Relaxed structures from a DFT study of O in place of N at the 180° domain wall on (21-30) in wurtzite AlN

They can include metastable forms and reference structures, such as a clean host or a free molecule. Learned potentials proposed many of the starting structures, and made any amorphous part.

The defect with the wall at one place (Al108N107O, charge +1), relaxed in r2SCAN+rVV10:
216
Lattice="9.6921 0 0 0 8.5401 0 0 3.0522 28.6031" pbc="T T T"
N 2.541 0.246 0.383
N 7.387 0.246 0.383
Al 4.474 0.259 0.39
Al 9.319 0.259 0.39
N 0.118 2.068 0.738
Al 2.05 2.054 0.739
N 4.964 2.068 0.738
Al 6.896 2.054 0.739
N 2.539 5.744 1.444
N 7.385 5.744 1.444
Al 4.474 5.748 1.45
Al 9.32 5.748 1.45
N 0.131 7.57 1.784
Al 2.032 7.563 1.772
N 4.977 7.57 1.784
Al 6.878 7.563 1.772
N 2.553 2.69 2.487
Al 4.455 2.691 2.479
N 7.399 2.69 2.487
Al 9.301 2.691 2.479
N 0.13 4.517 2.84
Al 2.033 4.519 2.829
N 4.976 4.517 2.84
Al 6.879 4.519 2.829
N 2.551 8.179 3.542
Al 4.456 8.182 3.541
N 7.397 8.179 3.542
Al 9.302 8.182 3.541
N 0.128 1.471 3.896
Al 2.034 1.468 3.89
N 4.974 1.471 3.896
Al 6.88 1.468 3.89
N 2.551 5.128 4.6
Al 4.457 5.129 4.595
N 7.397 5.128 4.6
Al 9.303 5.129 4.595
Al 2.035 6.958 4.942
Al 6.881 6.958 4.942
N 0.128 6.959 4.952
N 4.974 6.959 4.953
Al 4.458 2.08 5.649
Al 9.303 2.08 5.648
N 2.551 2.079 5.657
N 7.397 2.079 5.658
N 0.128 3.909 6.011
Al 2.035 3.909 5.998
N 4.974 3.909 6.011
Al 6.88 3.909 5.999
N 2.551 7.569 6.714
Al 4.458 7.57 6.704
N 7.397 7.568 6.715
Al 9.303 7.57 6.703
N 0.128 0.859 7.067
Al 2.035 0.858 7.054
N 4.974 0.859 7.067
Al 6.88 0.858 7.055
N 2.551 4.519 7.771
Al 4.457 4.52 7.76
N 7.397 4.519 7.772
Al 9.303 4.519 7.758
N 0.129 6.349 8.125
Al 2.036 6.349 8.109
N 4.974 6.35 8.126
Al 6.879 6.348 8.111
N 2.55 1.469 8.828
Al 4.457 1.47 8.815
N 7.397 1.469 8.829
Al 9.303 1.47 8.813
N 0.128 3.3 9.181
Al 2.036 3.298 9.164
N 4.973 3.3 9.181
Al 6.878 3.298 9.164
N 2.55 6.959 9.887
Al 4.458 6.962 9.871
N 7.398 6.959 9.89
Al 9.302 6.964 9.864
N 0.128 8.79 10.24
Al 2.036 8.79 10.223
N 4.973 8.791 10.239
Al 6.878 8.791 10.225
N 2.551 3.91 10.94
Al 4.458 3.909 10.928
N 7.395 3.91 10.941
Al 9.297 3.907 10.921
N 0.131 5.735 11.3
Al 2.039 5.736 11.273
N 4.97 5.741 11.299
Al 6.875 5.736 11.28
N 2.549 9.402 12
Al 4.458 9.399 11.987
N 7.398 9.403 12.003
Al 9.302 9.401 11.981
Al 2.04 2.691 12.329
Al 6.874 2.695 12.335
N 0.131 2.699 12.352
N 4.97 2.692 12.355
Al 4.448 6.355 13.04
Al 9.295 6.402 12.988
N 2.526 6.345 13.059
N 7.417 6.34 13.067
N 0.13 8.176 13.411
Al 2.038 8.189 13.402
N 4.97 8.173 13.403
Al 6.874 8.184 13.402
Al 9.296 3.229 14.095
N 2.529 3.313 14.108
Al 4.447 3.291 14.108
N 7.419 3.325 14.111
O 0.168 5.128 14.459
Al 2.109 5.131 14.461
N 4.951 5.129 14.461
Al 6.849 5.134 14.465
N 2.555 8.793 15.161
Al 4.457 8.793 15.169
N 7.397 8.797 15.161
Al 9.294 8.798 15.174
N 0.122 2.083 15.499
Al 2.061 2.071 15.506
N 4.957 2.078 15.494
Al 6.89 2.078 15.501
N 2.504 5.745 16.203
Al 4.456 5.763 16.216
N 7.421 5.752 16.183
Al 9.326 5.788 16.274
N 0.127 7.575 16.549
Al 2.059 7.574 16.564
N 4.959 7.563 16.556
Al 6.892 7.564 16.556
Al 0.221 2.695 17.349
N 2.149 2.686 17.327
Al 5.058 2.701 17.34
N 6.992 2.691 17.322
Al 2.635 4.489 17.701
N 4.565 4.515 17.672
Al 7.483 4.49 17.688
N 9.426 4.51 17.671
Al 0.22 8.193 18.412
N 2.151 8.185 18.383
Al 5.063 8.188 18.404
N 6.998 8.183 18.376
Al 2.662 10.004 18.732
N 4.561 10.011 18.721
Al 7.5 10.004 18.725
N 9.403 10.011 18.721
Al 0.237 5.133 19.444
N 2.136 5.132 19.428
Al 5.081 5.133 19.433
N 6.985 5.131 19.417
Al 2.659 6.961 19.788
N 4.561 6.957 19.778
Al 7.501 6.962 19.782
N 9.405 6.957 19.776
Al 0.234 10.623 20.5
N 2.139 10.62 20.481
Al 5.082 10.623 20.497
N 6.986 10.619 20.478
Al 2.658 3.907 20.848
N 4.564 3.912 20.831
Al 7.5 3.908 20.844
N 9.407 3.911 20.832
N 2.138 7.568 21.538
N 6.986 7.568 21.535
Al 0.233 7.57 21.554
Al 5.08 7.57 21.552
Al 2.656 9.399 21.9
N 4.562 9.399 21.89
Al 7.501 9.399 21.898
N 9.408 9.399 21.89
Al 0.232 4.52 22.607
N 2.138 4.519 22.595
Al 5.079 4.52 22.605
N 6.985 4.519 22.592
N 4.562 6.349 22.947
N 9.408 6.349 22.947
Al 2.656 6.349 22.956
Al 7.501 6.349 22.955
Al 0.232 10.01 23.663
N 2.139 10.009 23.652
Al 5.078 10.01 23.663
N 6.985 10.009 23.651
Al 2.657 3.299 24.01
N 4.562 3.3 24.004
Al 7.502 3.299 24.009
N 9.408 3.3 24.004
Al 0.233 6.96 24.716
N 2.139 6.957 24.709
Al 5.079 6.96 24.715
N 6.985 6.957 24.708
Al 2.657 8.786 25.064
N 4.562 8.789 25.062
Al 7.503 8.786 25.063
N 9.408 8.788 25.062
Al 0.234 3.908 25.776
N 2.137 3.911 25.764
Al 5.08 3.908 25.776
N 6.983 3.911 25.763
Al 2.658 5.737 26.126
N 4.56 5.737 26.118
Al 7.504 5.737 26.125
N 9.406 5.737 26.118
Al 0.235 9.405 26.833
N 2.136 9.398 26.82
Al 5.081 9.405 26.833
N 6.982 9.397 26.82
Al 2.639 11.22 27.154
N 4.574 11.224 27.16
Al 7.485 11.22 27.154
N 9.419 11.224 27.16
Al 0.216 6.373 27.866
N 2.149 6.359 27.867
Al 5.063 6.373 27.866
N 6.995 6.359 27.866
Al 2.639 8.168 28.215
N 4.572 8.181 28.221
Al 7.485 8.168 28.215
N 9.418 8.181 28.221

The defect with the wall at one place (Al108N107O, charge +1), relaxed in r2SCAN+rVV10:
216
Lattice="9.6921 0 0 0 8.5401 0 0 3.0522 28.6031" pbc="T T T"
N 2.542 0.246 0.383
N 7.387 0.246 0.383
Al 4.474 0.259 0.39
Al 9.32 0.259 0.39
N 0.118 2.068 0.737
Al 2.051 2.054 0.738
N 4.964 2.068 0.738
Al 6.897 2.054 0.739
N 2.539 5.743 1.444
N 7.386 5.743 1.444
Al 4.474 5.748 1.451
Al 9.32 5.748 1.451
N 0.131 7.57 1.784
Al 2.032 7.563 1.772
N 4.977 7.57 1.784
Al 6.878 7.563 1.772
N 2.553 2.69 2.487
Al 4.455 2.69 2.479
N 7.399 2.69 2.487
Al 9.301 2.69 2.479
N 0.13 4.516 2.84
Al 2.034 4.519 2.829
N 4.976 4.517 2.84
Al 6.88 4.519 2.829
N 2.551 8.179 3.542
Al 4.456 8.182 3.541
N 7.397 8.179 3.542
Al 9.302 8.182 3.541
N 0.128 1.47 3.896
Al 2.034 1.467 3.89
N 4.974 1.47 3.896
Al 6.88 1.467 3.89
N 2.551 5.127 4.6
Al 4.457 5.129 4.596
N 7.397 5.127 4.6
Al 9.303 5.128 4.595
Al 2.035 6.958 4.942
Al 6.881 6.958 4.943
N 0.128 6.958 4.953
N 4.974 6.959 4.953
Al 4.457 2.08 5.649
Al 9.303 2.079 5.648
N 2.551 2.079 5.657
N 7.397 2.078 5.658
N 0.128 3.909 6.011
Al 2.035 3.908 5.999
N 4.974 3.909 6.011
Al 6.88 3.908 5.999
N 2.551 7.568 6.714
Al 4.458 7.57 6.704
N 7.397 7.568 6.716
Al 9.303 7.569 6.704
N 0.128 0.858 7.067
Al 2.035 0.858 7.055
N 4.974 0.859 7.067
Al 6.88 0.858 7.055
N 2.551 4.519 7.771
Al 4.457 4.52 7.76
N 7.397 4.519 7.772
Al 9.303 4.519 7.759
N 0.129 6.348 8.126
Al 2.036 6.348 8.11
N 4.974 6.349 8.126
Al 6.879 6.348 8.112
N 2.55 1.469 8.828
Al 4.457 1.469 8.815
N 7.397 1.468 8.829
Al 9.302 1.469 8.814
N 0.128 3.299 9.182
Al 2.035 3.298 9.165
N 4.973 3.299 9.182
Al 6.878 3.298 9.165
N 2.55 6.959 9.887
Al 4.457 6.962 9.872
N 7.398 6.958 9.891
Al 9.302 6.963 9.865
N 0.128 8.789 10.239
Al 2.035 8.79 10.223
N 4.973 8.79 10.238
Al 6.878 8.791 10.225
N 2.551 3.91 10.941
Al 4.457 3.909 10.929
N 7.395 3.91 10.942
Al 9.297 3.907 10.921
N 0.13 5.734 11.301
Al 2.039 5.736 11.274
N 4.97 5.742 11.3
Al 6.876 5.736 11.281
N 2.548 9.402 11.999
Al 4.457 9.398 11.986
N 7.398 9.402 12.003
Al 9.301 9.4 11.98
Al 2.04 2.69 12.332
Al 6.875 2.693 12.338
N 0.13 2.697 12.352
N 4.97 2.69 12.355
Al 4.447 6.354 13.042
Al 9.298 6.397 12.994
N 2.526 6.347 13.06
N 7.418 6.341 13.07
N 0.129 8.177 13.41
Al 2.038 8.193 13.402
N 4.97 8.174 13.402
Al 6.874 8.186 13.403
Al 9.297 3.233 14.091
N 2.526 3.309 14.11
Al 4.446 3.293 14.103
N 7.417 3.321 14.112
O 0.166 5.127 14.455
Al 2.11 5.13 14.457
N 4.948 5.129 14.46
Al 6.847 5.131 14.457
N 2.551 8.798 15.162
Al 4.456 8.788 15.167
N 7.397 8.8 15.162
Al 9.296 8.79 15.171
N 0.131 2.086 15.513
Al 2.038 2.078 15.532
N 4.972 2.081 15.508
Al 6.873 2.085 15.528
N 2.53 5.738 16.209
Al 4.444 5.747 16.236
N 7.418 5.736 16.199
Al 9.291 5.772 16.309
N 0.123 7.564 16.546
Al 2.06 7.573 16.557
N 4.956 7.56 16.552
Al 6.888 7.569 16.551
N 2.541 2.7 17.263
Al 4.474 2.711 17.268
N 7.384 2.702 17.261
Al 9.312 2.709 17.274
N 0.124 4.519 17.604
Al 2.058 4.503 17.626
N 4.959 4.526 17.609
Al 6.888 4.506 17.619
Al 0.221 8.195 18.406
N 2.15 8.179 18.378
Al 5.062 8.19 18.4
N 6.995 8.176 18.374
N 4.576 10.001 18.731
Al 7.481 9.984 18.748
N 9.417 10.001 18.731
Al 2.644 9.987 18.751
N 2.151 5.135 19.438
N 6.998 5.135 19.433
Al 0.22 5.141 19.469
Al 5.062 5.142 19.462
Al 2.66 6.956 19.785
N 4.559 6.962 19.779
Al 7.503 6.955 19.781
N 9.405 6.961 19.775
Al 0.236 10.621 20.491
N 2.138 10.622 20.482
Al 5.082 10.622 20.491
N 6.984 10.621 20.481
Al 2.659 3.91 20.841
N 4.561 3.908 20.833
Al 7.502 3.91 20.838
N 9.406 3.908 20.832
N 2.139 7.57 21.536
N 6.987 7.57 21.534
Al 0.235 7.574 21.554
Al 5.082 7.574 21.554
Al 2.657 9.399 21.902
N 4.563 9.402 21.89
Al 7.503 9.399 21.902
N 9.409 9.402 21.89
Al 0.234 4.519 22.608
N 2.139 4.518 22.593
Al 5.081 4.519 22.608
N 6.986 4.518 22.592
N 4.563 6.349 22.946
N 9.408 6.349 22.945
Al 2.656 6.348 22.954
Al 7.502 6.348 22.953
Al 0.233 10.01 23.663
N 2.139 10.01 23.652
Al 5.079 10.011 23.663
N 6.986 10.009 23.652
Al 2.657 3.3 24.009
N 4.563 3.301 24.005
Al 7.503 3.3 24.008
N 9.408 3.3 24.004
Al 0.234 6.96 24.715
N 2.139 6.957 24.707
Al 5.08 6.96 24.715
N 6.986 6.957 24.707
Al 2.658 8.786 25.064
N 4.563 8.789 25.062
Al 7.504 8.786 25.063
N 9.409 8.788 25.062
Al 0.234 3.908 25.776
N 2.138 3.911 25.764
Al 5.08 3.909 25.776
N 6.984 3.911 25.764
Al 2.658 5.737 26.125
N 4.561 5.738 26.117
Al 7.504 5.737 26.125
N 9.407 5.737 26.117
Al 0.236 9.405 26.833
N 2.137 9.397 26.82
Al 5.082 9.405 26.833
N 6.983 9.397 26.82
Al 2.639 11.22 27.154
N 4.574 11.224 27.16
Al 7.485 11.22 27.154
N 9.42 11.224 27.16
Al 0.217 6.373 27.866
N 2.15 6.359 27.866
Al 5.063 6.373 27.866
N 6.996 6.359 27.866
Al 2.64 8.168 28.215
N 4.572 8.181 28.221
Al 7.486 8.168 28.215
N 9.418 8.181 28.221
